Relaxed surfaces of SrLaAu3 (Cmcm)

Miller indices refer to the conventional cell with roughly a = 4.0 Å, b = 28.6 Å, c = 4.6 Å. A slab's termination, or an adsorbate's site, needn't be the most stable one. Unless it was free, the lattice is the bulk crystal's, which may come from another functional.

A (131) slab (24 Au, 8 La and 8 Sr atoms), relaxed in PBEsol:
40
Lattice="6.0493 0 0 -2.1254 14.9562 0 0 0 25.326" pbc="T T F"
Au 1.329 7.069 7.943
La 4.403 7.509 8.01
Au 2.82 2.212 8.357
Sr -0.032 3.63 8.374
Au 2.809 12.7 8.408
Sr -0.284 14.136 8.512
Au 3.018 4.891 8.668
Au 4.801 0.411 8.84
La 1.395 10.086 8.756
Au 4.44 10.474 8.811
Au 0.633 1.464 10.527
Au 4.807 6.159 10.653
La 1.775 6.638 10.845
Au 0.101 11.915 10.787
Sr 3.574 2.644 11.268
Sr 3.103 13.344 11.423
Au 0.487 3.987 11.576
La -1.279 9.264 11.577
Au 1.749 9.718 11.731
Au 0.085 14.503 11.665
Au 2.175 5.238 13.595
Au 3.838 0.454 13.661
La 5.202 5.693 13.749
Au 3.437 10.97 13.75
Sr 0.821 1.612 13.903
Sr 0.35 12.312 14.058
Au 3.823 3.041 14.539
La 2.149 8.319 14.481
Au -0.884 8.797 14.673
Au 3.29 13.492 14.799
Au -0.516 4.483 16.515
Au -0.877 14.545 16.486
La 2.528 4.87 16.57
Au 0.906 10.065 16.658
Sr 4.208 0.821 16.814
Au 1.115 2.256 16.918
Sr 3.956 11.326 16.952
Au 1.104 12.744 16.97
La -0.479 7.447 17.316
Au 2.595 7.888 17.383

A (010) slab (6 Au, 2 La and 2 Sr atoms), relaxed in PBEsol:
10
Lattice="3.978 0 0 0 4.5573 0 0 0 27.1586" pbc="T T F"
La 0 3.418 7.858
Au 1.989 1.139 8.315
Au 1.989 3.418 10.122
Sr 0 1.139 11.555
Au 1.989 3.418 12.834
Au 1.989 1.139 14.324
Sr 0 3.418 15.604
Au 1.989 1.139 17.037
Au 1.989 3.418 18.844
La 0 1.139 19.3

A (111) slab (24 Au, 8 La and 8 Sr atoms), relaxed in PBEsol with the first 14 atoms held:
40
Lattice="6.0493 0 0 1.308 14.3432 0 0 0 26.9328" pbc="T T F"
Au 5.191 9.01 11.187
Au 3.883 0.656 11.816
Sr 0.858 1.939 11.951
Au 3.883 3.353 12.099
Au 6.908 10.677 12.869
Sr 3.883 12.091 13.017
Au 6.908 13.374 13.152
Au 5.6 5.02 13.781
La 2.575 5.493 13.831
La 5.6 8.224 14.118
Au 2.575 8.697 14.167
Au 1.267 0.343 14.796
Sr 4.292 1.626 14.931
Au 1.267 3.04 15.08
Au 4.821 5.785 7.895
La 1.813 6.146 7.902
La 4.865 8.824 8.223
Au 1.825 9.194 8.268
Au 0.414 3.693 8.99
Au 0.339 0.988 9.097
Sr 3.468 2.315 9.087
Au 3.489 10.967 9.847
Sr 6.553 12.405 10.073
Au 3.488 13.646 10.167
Au 2.186 5.283 10.725
La 5.203 5.804 10.83
La 2.162 8.522 11.123
Au 4.223 10.37 15.855
Sr 1.257 11.823 15.937
Au 4.281 13.082 16.179
Au 2.938 4.779 16.762
La 5.971 5.213 16.767
La 2.946 7.872 17.049
Au 5.966 8.354 17.139
Sr 1.583 1.275 17.827
Au 4.574 2.762 17.774
Au 4.664 0.063 17.869
Au 1.659 10.092 18.529
Sr 4.715 11.467 18.813
Au 1.846 12.777 18.871

A (101) slab (42 Au, 14 La and 14 Sr atoms), relaxed in PBEsol:
70
Lattice="6.0493 0 0 0 28.5293 0 0 0 24.6307" pbc="T T F"
La 0.483 20.083 7.829
La 3.508 22.711 7.829
Sr 3.277 2.079 7.934
Sr 0.252 12.186 7.934
Au 3.494 19.668 7.934
Au 0.469 23.126 7.934
Au 0.327 3.403 8.228
Au 3.351 10.862 8.228
Au 0.061 0.709 8.327
Au 3.086 13.556 8.327
Au 2.157 5.267 9.316
Au 5.182 8.998 9.316
Au 5.156 15.049 9.303
Sr 2.209 16.437 9.345
Au 5.22 17.751 9.26
Au 2.195 25.043 9.26
Sr 5.234 26.357 9.345
Au 2.131 27.745 9.303
La 5.179 5.844 9.351
La 2.155 8.421 9.351
Au 4.049 0.687 10.586
Au 1.025 13.578 10.586
Au 4.015 3.442 10.735
Au 0.99 10.823 10.735
Au 0.954 19.556 10.715
Au 3.978 23.238 10.715
La 3.975 20.026 10.843
La 0.951 22.768 10.843
Sr 0.961 1.969 11.006
Sr 3.985 12.296 11.006
Au 5.6 5.29 12.315
La 2.575 5.71 12.315
La 5.6 8.554 12.315
Au 2.575 8.975 12.315
Au 2.575 15.037 12.315
Sr 5.6 16.241 12.315
Au 2.575 17.749 12.315
Au 5.6 25.045 12.315
Sr 2.575 26.553 12.315
Au 5.6 27.757 12.315
Sr 4.189 1.969 13.625
Sr 1.165 12.296 13.625
La 1.175 20.026 13.788
La 4.199 22.768 13.788
Au 1.135 3.442 13.896
Au 4.16 10.823 13.896
Au 4.196 19.556 13.915
Au 1.172 23.238 13.915
Au 1.101 0.687 14.045
Au 4.125 13.578 14.045
Au 2.993 5.267 15.315
La 6.02 5.844 15.28
La 2.996 8.421 15.28
Au 6.018 8.998 15.315
Au 6.044 15.049 15.328
Sr 2.941 16.437 15.286
Sr 5.965 26.357 15.286
Au 3.019 27.745 15.328
Au 5.979 17.751 15.37
Au 2.955 25.043 15.37
Au 5.089 0.709 16.304
Au 2.064 13.556 16.304
Au 4.823 3.403 16.403
Au 1.799 10.862 16.403
Sr 1.873 2.079 16.697
Sr 4.898 12.186 16.697
Au 1.656 19.668 16.697
Au 4.681 23.126 16.697
La 4.667 20.083 16.801
La 1.642 22.711 16.801
